Relaxed surfaces of AgCd7Mg8Te16 (Pm)

Miller indices refer to the conventional cell with roughly a = 8.0 Å, b = 9.2 Å, c = 15.0 Å, beta = 90.0°. A slab's termination, or an adsorbate's site, needn't be the most stable one. Unless it was free, the lattice is the bulk crystal's, which may come from another functional.

A (100) slab (2 Ag, 14 Cd, 16 Mg and 32 Te atoms), relaxed in r2SCAN with the first 32 atoms held:
64
Lattice="9.1412 0 0 0 15.1191 0 0 0 27.6712" pbc="T T F"
Mg 2.257 3.799 11.228
Mg 6.884 3.799 11.228
Te 2.286 6.603 11.173
Te 6.855 6.603 11.173
Mg 2.283 11.367 11.196
Mg 6.858 11.367 11.196
Te 2.247 14.163 11.185
Te 6.895 14.163 11.185
Ag 0 0.037 12.511
Cd 4.571 0.025 12.503
Te 0 2.827 12.519
Te 4.571 2.867 12.508
Cd 0 7.599 12.525
Cd 4.571 7.596 12.526
Te 0 10.439 12.512
Te 4.571 10.441 12.508
Cd 0 3.819 15.145
Cd 4.571 3.8 15.188
Te 4.571 6.65 15.197
Te 0 6.665 15.2
Cd 0 11.412 15.182
Cd 4.571 11.385 15.184
Te 0 14.23 15.152
Te 4.571 14.228 15.199
Mg 2.258 0.039 16.496
Mg 6.883 0.039 16.496
Te 2.276 2.839 16.548
Te 6.865 2.839 16.548
Mg 2.287 7.589 16.496
Mg 6.854 7.589 16.496
Te 2.283 10.39 16.53
Te 6.858 10.39 16.53
Te 0 6.87 7.041
Te 4.571 6.868 7.043
Te 0 14.434 7.051
Te 4.571 14.441 7.069
Cd 0 4.317 7.914
Cd 4.571 4.316 7.923
Cd 0 11.875 7.911
Cd 4.571 11.879 7.921
Mg 2.285 7.518 8.487
Mg 6.856 7.518 8.487
Mg 2.276 15.089 8.512
Mg 6.865 15.089 8.512
Te 2.284 2.846 8.584
Te 6.857 2.846 8.584
Te 2.285 10.397 8.562
Te 6.856 10.397 8.562
Te 2.289 6.627 19.136
Te 6.852 6.627 19.136
Te 2.229 14.221 19.131
Te 6.912 14.221 19.131
Mg 2.247 3.734 19.231
Mg 6.894 3.734 19.231
Mg 2.284 11.359 19.202
Mg 6.858 11.359 19.202
Ag 0 0.592 19.739
Cd 4.571 0.506 19.766
Cd 0 8.107 19.789
Cd 4.571 8.121 19.79
Te 0 10.668 20.641
Te 4.571 10.682 20.644
Te 0 3.065 20.723
Te 4.571 3.06 20.656

A (100) slab (2 Ag, 14 Cd, 16 Mg and 32 Te atoms), relaxed in r2SCAN with the first 32 atoms held:
64
Lattice="9.1412 0 0 0 15.1191 0 0 0 27.72" pbc="T T F"
Cd 0 3.819 11.172
Cd 4.571 3.8 11.215
Te 4.571 6.65 11.225
Te 0 6.665 11.227
Cd 0 11.412 11.209
Cd 4.571 11.385 11.211
Te 0 14.23 11.179
Te 4.571 14.228 11.227
Mg 2.258 0.039 12.524
Mg 6.883 0.039 12.524
Mg 2.287 7.589 12.523
Mg 6.854 7.589 12.523
Te 2.276 2.839 12.575
Te 6.865 2.839 12.575
Te 2.283 10.39 12.558
Te 6.858 10.39 12.558
Te 2.286 6.625 15.145
Te 6.855 6.625 15.145
Mg 2.257 3.821 15.201
Mg 6.884 3.821 15.201
Mg 2.283 11.389 15.169
Mg 6.858 11.389 15.169
Te 2.247 14.185 15.157
Te 6.895 14.185 15.157
Cd 4.571 0.046 16.476
Ag 0 0.058 16.484
Te 0 2.849 16.492
Te 4.571 2.889 16.481
Cd 0 7.62 16.497
Cd 4.571 7.617 16.498
Te 0 10.46 16.484
Te 4.571 10.462 16.481
Te 2.288 6.811 6.975
Te 6.853 6.811 6.975
Te 2.259 14.38 7.04
Te 6.883 14.38 7.04
Mg 2.251 4.286 7.893
Mg 6.89 4.286 7.893
Mg 2.276 11.842 7.923
Mg 6.865 11.842 7.923
Te 0 2.851 8.51
Te 4.571 2.909 8.509
Cd 0 7.476 8.475
Cd 4.571 7.484 8.478
Te 0 10.428 8.529
Te 4.571 10.442 8.521
Ag 0 15.067 8.509
Cd 4.571 15.092 8.497
Te 0 14.198 19.126
Cd 0 3.714 19.191
Cd 4.571 3.691 19.232
Te 0 6.67 19.185
Te 4.571 6.656 19.183
Cd 0 11.304 19.239
Cd 4.571 11.293 19.23
Te 4.571 14.231 19.164
Mg 2.251 0.495 19.741
Mg 6.89 0.495 19.741
Mg 2.288 8.06 19.816
Mg 6.853 8.06 19.816
Te 2.275 3.007 20.709
Te 6.866 3.007 20.709
Te 2.289 10.582 20.725
Te 6.852 10.582 20.725

A (010) slab (2 Ag, 14 Cd, 16 Mg and 32 Te atoms), relaxed in r2SCAN with the first 32 atoms held:
64
Lattice="7.9451 0 0 -0.0412 15.1191 0 0 0 30.3987" pbc="T T F"
Te 6.599 0.974 11.734
Mg 6.614 11.338 11.744
Mg 3.926 15.113 11.745
Mg 6.602 3.77 11.77
Te 3.988 4.762 11.77
Mg 3.946 7.563 11.774
Te 6.566 8.534 11.773
Te 3.985 12.312 11.763
Te 2.668 0.92 14.058
Cd 2.645 3.763 14.058
Te 7.912 4.7 14.058
Cd 7.922 7.545 14.058
Te 2.645 8.498 14.058
Cd 2.628 11.348 14.058
Te 7.891 12.274 14.058
Cd 7.878 15.116 14.058
Mg 6.602 3.77 16.345
Te 3.988 4.762 16.345
Mg 3.946 7.563 16.341
Te 6.566 8.534 16.342
Te 6.599 0.974 16.382
Mg 6.614 11.338 16.371
Te 3.985 12.312 16.352
Mg 3.926 15.113 16.37
Te 2.621 0.918 18.628
Cd 2.643 3.736 18.628
Te 7.915 4.702 18.628
Cd 7.921 7.542 18.628
Te 2.648 8.483 18.628
Cd 2.585 11.329 18.628
Te 7.902 12.314 18.628
Ag 7.887 15.104 18.628
Te 3.866 4.664 6.977
Te 6.72 8.432 6.972
Te 3.906 12.255 7.004
Te 6.839 0.933 7.171
Mg 4.403 7.226 7.727
Mg 6.187 3.498 7.78
Mg 6.194 10.987 7.756
Mg 4.503 14.768 7.882
Cd 2.708 3.781 9.385
Cd 7.882 7.609 9.394
Cd 2.678 11.372 9.373
Te 2.665 0.92 9.47
Te -0.002 4.732 9.516
Te 2.667 8.486 9.472
Te -0.022 12.265 9.482
Ag -0.026 15.074 9.508
Te 6.548 1.028 20.805
Mg 3.928 0.024 20.945
Te 3.968 4.787 20.922
Te 6.572 8.535 20.927
Mg 6.629 11.366 20.942
Te 3.975 12.316 20.91
Mg 6.614 3.835 20.979
Mg 3.913 7.612 20.989
Cd 0.358 14.79 22.479
Cd 2.181 3.424 22.607
Cd 0.42 7.207 22.639
Cd 2.161 11.013 22.615
Te 2.76 0.832 23.327
Te 7.743 12.225 23.332
Te 7.768 4.621 23.377
Te 2.769 8.433 23.378

A (110) slab (2 Ag, 14 Cd, 16 Mg and 32 Te atoms), relaxed in r2SCAN with the first 24 atoms held:
64
Lattice="12.1114 0 0 -0.027 15.1191 0 0 0 25.4515" pbc="T T F"
Cd 5.176 3.807 10.695
Te 5.135 6.652 10.737
Cd 5.139 11.399 10.723
Te 5.153 14.218 10.701
Cd 10.366 0.022 11.7
Te 10.357 2.864 11.704
Cd 10.337 7.593 11.717
Te 10.344 10.438 11.704
Te 0.84 6.604 12.194
Mg 0.818 11.368 12.214
Te 0.848 14.164 12.229
Mg 0.83 3.801 12.255
Mg 6.001 0.028 13.197
Te 5.976 2.828 13.247
Mg 6.01 7.578 13.215
Te 5.979 10.379 13.239
Cd 8.598 3.794 13.726
Te 8.587 6.644 13.733
Cd 8.587 11.378 13.723
Te 8.572 14.221 13.735
Ag 1.699 0.04 14.704
Te 1.689 2.83 14.71
Cd 1.676 7.602 14.714
Te 1.68 10.442 14.704
Te 10.944 2.925 7.096
Te 10.979 10.476 7.065
Te 1.787 6.72 7.595
Te 1.746 14.313 7.605
Mg 11.453 0.383 7.906
Mg 11.488 7.94 7.878
Cd 1.014 4.153 8.235
Cd 1.025 11.728 8.218
Te 6.666 2.94 8.496
Te 6.725 10.574 8.528
Mg 9.259 3.644 9.204
Te 9.475 6.543 9.187
Mg 9.335 11.266 9.17
Te 9.431 14.111 9.227
Ag 7.165 0.462 9.342
Cd 7.105 8.007 9.296
Mg 2.535 7.549 10.125
Mg 2.539 15.111 10.138
Te 2.509 2.828 10.238
Te 2.503 10.385 10.218
Te 4.318 6.623 15.216
Te 4.257 14.176 15.187
Mg 4.265 3.783 15.305
Mg 4.282 11.358 15.289
Cd 11.9 4.287 16.102
Cd 11.831 11.837 16.113
Mg 9.606 0 16.216
Te 9.482 2.86 16.28
Mg 9.589 7.501 16.257
Te 9.448 10.384 16.268
Te 0.086 6.852 16.923
Te 0.078 14.417 16.861
Cd 5.781 0.403 17.156
Cd 5.757 7.99 17.226
Mg 7.422 11.782 17.542
Mg 7.423 4.216 17.556
Te 5.029 2.965 17.839
Te 5.01 10.567 17.842
Te 7.948 14.322 18.334
Te 7.93 6.754 18.369

A (120) slab (3 Ag, 21 Cd, 24 Mg and 48 Te atoms), relaxed in r2SCAN with the first 32 atoms held:
96
Lattice="15.1191 0 0 0.0433 18.3318 0 0 0 23.706" pbc="T T F"
Mg 0.017 0.007 11.208
Mg 7.567 0.021 11.183
Te 10.368 0.049 11.204
Te 2.818 0.06 11.219
Cd 0.025 4.586 11.175
Te 2.867 4.59 11.177
Cd 7.596 4.605 11.186
Te 10.441 4.59 11.178
Mg 0.039 9.2 11.162
Te 2.839 9.235 11.203
Mg 7.589 9.185 11.186
Te 10.39 9.217 11.2
Ag 0.058 13.758 11.179
Te 2.849 13.765 11.183
Cd 7.62 13.77 11.186
Te 10.46 13.759 11.179
Mg 3.799 2.327 12.544
Te 6.603 2.293 12.492
Mg 11.367 2.312 12.506
Te 14.163 2.284 12.532
Cd 3.8 6.913 12.514
Te 6.65 6.921 12.518
Cd 11.385 6.909 12.511
Te 14.228 6.923 12.519
Mg 3.821 11.521 12.496
Te 6.625 11.458 12.493
Mg 11.389 11.48 12.503
Te 14.185 11.489 12.465
Cd 3.841 16.041 12.492
Te 14.252 16.047 12.496
Te 6.686 16.089 12.52
Cd 11.434 16.073 12.511
Te 3.008 2.383 7.027
Te 10.553 2.356 7.018
Te 2.978 6.92 6.991
Te 10.653 6.882 7.024
Te 3.029 11.547 7.044
Te 10.605 11.515 7.021
Te 3.073 16.048 7.034
Te 10.657 16.05 6.998
Mg 0.463 2.322 7.861
Mg 8.012 2.336 7.856
Cd 8.092 6.906 7.888
Mg 0.495 11.51 7.927
Mg 8.068 11.474 7.865
Cd 0.525 16.013 7.95
Cd 8.1 16.075 7.874
Ag 0.485 6.85 7.964
Cd 11.251 0.041 8.458
Cd 3.669 0.055 8.474
Te 6.629 0.053 8.545
Te 6.595 4.615 8.501
Mg 11.324 4.597 8.48
Te 14.173 4.585 8.528
Mg 3.697 4.677 8.474
Cd 3.686 9.194 8.459
Te 6.653 9.211 8.547
Cd 11.352 9.207 8.469
Te 14.266 9.186 8.526
Mg 3.774 13.787 8.533
Te 6.651 13.76 8.494
Mg 11.328 13.776 8.476
Te 14.2 0.041 8.574
Te 14.16 13.753 8.558
Te 10.439 2.305 15.148
Mg 0.1 15.883 15.115
Te 2.872 2.303 15.186
Cd 7.483 2.302 15.234
Ag 15.087 2.328 15.156
Te 2.903 6.916 15.224
Mg 7.543 6.899 15.208
Te 10.42 6.922 15.205
Mg 0.049 6.981 15.17
Cd 15.066 11.45 15.164
Te 2.908 11.46 15.15
Cd 7.517 11.463 15.228
Te 10.47 11.456 15.151
Te 2.935 16.073 15.212
Mg 7.558 16.053 15.212
Te 10.432 16.056 15.198
Mg 11.833 0.005 15.689
Cd 11.902 4.609 15.739
Mg 4.296 0.048 15.83
Cd 4.343 4.568 15.826
Mg 4.322 9.199 15.827
Mg 11.873 9.184 15.809
Cd 4.364 13.747 15.817
Cd 11.908 13.759 15.8
Te 14.484 18.285 16.318
Te 14.497 4.636 16.5
Te 6.903 4.637 16.698
Te 6.852 9.151 16.685
Te 14.402 9.166 16.692
Te 14.461 13.746 16.706
Te 6.917 13.786 16.701
Te 6.874 18.311 16.682
